Relaxed surfaces of RbNdMo2O8 (Pbcn)

Miller indices refer to the conventional cell with roughly a = 5.2 Å, b = 18.7 Å, c = 8.2 Å. A slab's termination, or an adsorbate's site, needn't be the most stable one. Unless it was free, the lattice is the bulk crystal's, which may come from another functional.

A (010) slab with H added as an adsorbate (1 H, 8 Mo, 4 Nd, 32 O and 4 Rb atoms, net moment 1 μB), relaxed in r2SCAN with the first 15 atoms held:
49
Lattice="5.1838 0 0 0 8.2608 0 0 0 34.1904" pbc="T T F"
Rb 5.181 6.197 6.938
O 3.078 4.383 7.513
O 2.098 8.014 7.513
Mo 2.488 4.247 9.128
Mo 2.688 8.149 9.128
O 3.729 1.307 9.202
O 1.447 2.829 9.202
O 1.366 5.625 9.346
O 3.811 6.773 9.346
O 1.303 0.013 10.323
O 3.874 4.123 10.322
Nd 5.18 2.068 10.941
Nd 5.18 6.199 11.204
O 1.311 4.142 11.794
O 3.865 8.255 11.795
O 1.368 1.514 12.8
O 3.8 2.615 12.802
O 3.724 5.418 12.946
O 1.452 6.974 12.942
Mo 2.49 0.141 12.996
Mo 2.682 3.993 12.998
O 3.108 0.221 14.604
O 2.045 3.912 14.599
Rb 0.006 2.036 15.472
Rb 2.55 6.19 16.206
O 0.383 7.897 17.013
O 4.547 4.326 17.081
Mo 4.991 8.012 18.637
O 3.95 1.173 18.68
O 1.051 2.804 18.68
Mo 0.009 4.229 18.675
O 1.145 5.595 18.908
O 3.894 6.621 18.925
O 1.197 8.233 19.786
O 3.869 3.984 19.913
Nd 2.483 1.988 20.419
Nd 2.492 6.182 20.77
O 1.288 4.139 21.371
O 3.621 8.207 21.354
O 1.04 1.71 22.254
O 3.847 2.36 22.428
O 4.075 5.162 22.424
O 0.829 7.1 22.407
Mo 5.129 3.73 22.531
Mo 4.86 0.48 22.64
H 0.217 6.362 22.598
O 0.531 3.779 24.144
O 4.64 0.416 24.355
Rb 2.245 1.751 24.844

A (010) slab with H added as an adsorbate (1 H, 8 Mo, 4 Nd, 32 O and 4 Rb atoms, net moment 1 μB), relaxed in r2SCAN with the first 15 atoms held:
49
Lattice="5.1838 0 0 0 8.2608 0 0 0 34.1904" pbc="T T F"
Rb 5.181 6.197 6.938
O 3.078 4.383 7.513
O 2.098 8.014 7.513
Mo 2.488 4.247 9.128
Mo 2.688 8.149 9.128
O 3.729 1.307 9.202
O 1.447 2.829 9.202
O 1.366 5.625 9.346
O 3.811 6.773 9.346
O 1.303 0.013 10.323
O 3.874 4.123 10.322
Nd 5.18 2.068 10.941
Nd 5.18 6.199 11.204
O 1.311 4.142 11.794
O 3.865 8.255 11.795
O 1.375 1.51 12.805
O 3.805 2.626 12.801
O 3.727 5.428 12.941
O 1.45 6.97 12.944
Mo 2.494 0.134 13
Mo 2.685 4.001 12.997
O 3.129 0.206 14.602
O 2.063 3.924 14.603
Rb 5.183 2.069 15.458
Rb 2.615 6.194 16.256
O 4.782 4.345 17.093
O 0.749 8.238 17.255
O 4.082 1.44 18.72
Mo 0.218 4.272 18.703
Mo 5.129 0.022 18.774
O 1.246 2.837 18.814
O 4.038 6.88 18.776
O 1.311 5.66 18.894
O 4.028 4.223 19.907
O 1.258 0.029 20.112
Nd 2.695 2.157 20.593
Nd 2.761 6.271 20.692
O 3.991 0.122 21.178
O 1.434 4.233 21.38
O 1.178 1.627 22.331
Mo 0.326 8.256 22.278
O 3.963 3.013 22.437
O 4.429 5.814 22.403
Mo 0.066 4.231 22.583
O 1.646 7.11 22.581
O 4.662 0.076 24.039
O 0.676 4.116 24.191
H 4.246 7.475 24.19
Rb 2.609 2.003 24.645

A (010) slab (8 Mo, 4 Nd, 32 O and 4 Rb atoms), relaxed in r2SCAN with the first 15 atoms held:
48
Lattice="5.1838 0 0 0 8.2608 0 0 0 34.1904" pbc="T T F"
Rb 5.181 6.197 6.938
O 3.078 4.383 7.513
O 2.098 8.014 7.513
Mo 2.488 4.247 9.128
Mo 2.688 8.149 9.128
O 3.729 1.307 9.202
O 1.447 2.829 9.202
O 1.366 5.625 9.346
O 3.811 6.773 9.346
O 1.303 0.013 10.323
O 3.874 4.123 10.322
Nd 5.18 2.068 10.941
Nd 5.18 6.199 11.204
O 1.311 4.142 11.794
O 3.865 8.255 11.795
O 1.373 1.514 12.801
O 3.802 2.621 12.8
O 3.726 5.424 12.944
O 1.45 6.973 12.945
Mo 2.492 0.138 12.997
Mo 2.684 3.998 12.997
O 3.119 0.216 14.602
O 2.057 3.921 14.602
Rb 5.183 2.064 15.453
Rb 2.585 6.198 16.234
O 4.639 4.337 17.09
O 0.519 8.047 17.089
O 4.031 1.291 18.746
O 1.128 2.834 18.745
Mo 0.084 4.259 18.693
Mo 5.075 8.126 18.693
O 1.202 5.635 18.889
O 3.958 6.75 18.889
O 1.265 0.004 19.896
O 3.896 4.122 19.899
Nd 2.58 2.062 20.486
Nd 2.58 6.193 20.749
O 1.272 4.134 21.368
O 3.887 8.25 21.367
O 1.213 1.482 22.345
O 3.954 2.638 22.344
O 4.024 5.434 22.491
O 1.131 6.948 22.488
Mo 0.09 0.107 22.563
Mo 5.07 4.019 22.563
O 4.683 0.244 24.177
O 0.478 3.88 24.177
Rb 2.581 2.06 24.749
